Relaxed crystal structures

La4TiO4Se4 (C2/m), relaxed in HSE06:
{"group": "C2/m", "cell": {"a": 16.522, "b": 3.911, "c": 10.013, "beta": 117.98}, "sites": [["La", "4i", 0.2243, 0, 0.3229], ["La", "4i", 0.4761, 0, 0.6729], ["Ti", "2a", 0, 0, 0], ["O", "4i", 0.0494, 0, 0.2116], ["O", "4i", 0.3176, 0, 0.5916], ["Se", "4i", 0.115, 0, 0.6277], ["Se", "4i", 0.3856, 0, 0.982]]}

LaSe2 (P21/c), relaxed in HSE06:
{"group": "P2_1/c", "cell": {"a": 8.587, "b": 4.274, "c": 8.538, "beta": 89.67}, "sites": [["La", "4e", 0.2762, 0.2184, 0.3729], ["Se", "4e", 0.6341, 0.2411, 0.3744], ["Se", "4e", -0.0027, 0.1704, 0.1146]]}

LaOSe (Cmce), relaxed in HSE06:
{"group": "Cmce", "cell": {"a": 13.625, "b": 6.061, "c": 6.054}, "sites": [["La", "8d", 0.1668, 0, 0], ["O", "8e", 0.25, 0.2436, 0.25], ["Se", "8f", 0, 0.3616, 0.1389]]}

LaOSe (P21/c), relaxed in HSE06:
{"group": "P2_1/c", "cell": {"a": 7.166, "b": 4.266, "c": 8.564, "beta": 91.09}, "sites": [["La", "4e", 0.3402, 0.2374, 0.3724], ["O", "4e", 0.5, 0.2443, 0.1255], ["Se", "4e", 0.0003, 0.1713, 0.1148]]}

LaOSe (I4/mmm), relaxed in HSE06:
{"group": "I4/mmm", "cell": {"a": 4.115, "c": 15.767}, "sites": [["La", "4e", 0, 0, 0.1726], ["O", "4d", 0, 0.5, 0.25], ["Se", "4e", 0, 0, 0.4254]]}
